Relaxed surfaces of Fe2MnSi (Fm-3m)

Miller indices refer to the conventional cell with roughly a = 5.5 Å. A slab's termination, or an adsorbate's site, needn't be the most stable one. Unless it was free, the lattice is the bulk crystal's, which may come from another functional.

A (110) slab (20 Fe, 10 Mn and 10 Si atoms), relaxed in RPBE:
40
Lattice="6.8922 0 0 2.2974 6.5182 0 0 0 22.2384" pbc="T T F"
Mn 3.446 0 7.056
Mn 1.149 3.259 7.056
Fe 1.107 0.815 7.194
Si 5.744 1.63 7.161
Fe 3.488 2.444 7.194
Fe 5.702 4.074 7.194
Si 3.446 4.889 7.161
Fe 8.083 5.703 7.194
Mn 0 0 9.116
Si 2.297 1.63 9.121
Mn 4.595 3.259 9.116
Si 6.892 4.889 9.121
Fe 4.586 0.825 9.152
Fe 6.901 2.434 9.152
Fe 2.289 4.084 9.152
Fe 4.604 5.694 9.152
Mn 3.446 0 11.119
Fe 1.158 0.83 11.119
Si 5.744 1.63 11.119
Fe 3.437 2.429 11.119
Mn 1.149 3.259 11.119
Fe 5.753 4.089 11.119
Si 3.446 4.889 11.119
Fe 8.032 5.689 11.119
Mn 0 0 13.123
Fe 4.586 0.825 13.087
Si 2.297 1.63 13.117
Fe 6.901 2.434 13.087
Mn 4.595 3.259 13.123
Fe 2.289 4.084 13.087
Si 6.892 4.889 13.117
Fe 4.604 5.694 13.087
Fe 1.107 0.815 15.044
Fe 3.488 2.444 15.044
Fe 5.702 4.074 15.044
Fe 8.083 5.703 15.044
Si 5.744 1.63 15.077
Si 3.446 4.889 15.077
Mn 3.446 0 15.183
Mn 1.149 3.259 15.183

A (110) slab with O added as an adsorbate (20 Fe, 10 Mn, 1 O and 10 Si atoms, net moment 1.3 μB), relaxed in RPBE with the first 24 atoms held:
41
Lattice="6.8922 0 0 2.2974 6.5182 0 0 0 22.2384" pbc="T T F"
Mn 3.446 0 5.806
Mn 1.149 3.259 5.806
Fe 1.107 0.815 5.944
Si 5.744 1.63 5.911
Fe 3.488 2.444 5.944
Fe 5.702 4.074 5.944
Si 3.446 4.889 5.911
Fe 8.083 5.703 5.944
Mn 0 0 7.866
Fe 4.586 0.825 7.902
Si 2.297 1.63 7.871
Fe 6.901 2.434 7.902
Mn 4.595 3.259 7.866
Fe 2.289 4.084 7.902
Si 6.892 4.889 7.871
Fe 4.604 5.694 7.902
Mn 3.446 0 9.869
Fe 1.158 0.83 9.869
Si 5.744 1.63 9.869
Fe 3.437 2.429 9.869
Mn 1.149 3.259 9.869
Fe 5.753 4.089 9.869
Si 3.446 4.889 9.869
Fe 8.032 5.689 9.869
Fe 4.589 0.821 11.836
Fe 6.903 2.439 11.847
Si 6.895 4.893 11.844
Fe 4.605 5.695 11.834
Si 2.301 1.633 11.868
Mn 4.618 3.263 11.875
Fe 2.296 4.075 11.855
Mn 9.172 6.508 11.864
Fe 1.147 0.757 13.757
Si 5.735 1.611 13.833
Fe 3.438 2.517 13.794
Si 3.497 4.901 13.824
Fe 5.714 4.09 13.864
Fe 8.132 5.654 13.905
Mn 3.476 0.056 14.009
Mn 7.985 3.173 14.056
O 7.129 4.557 15.056
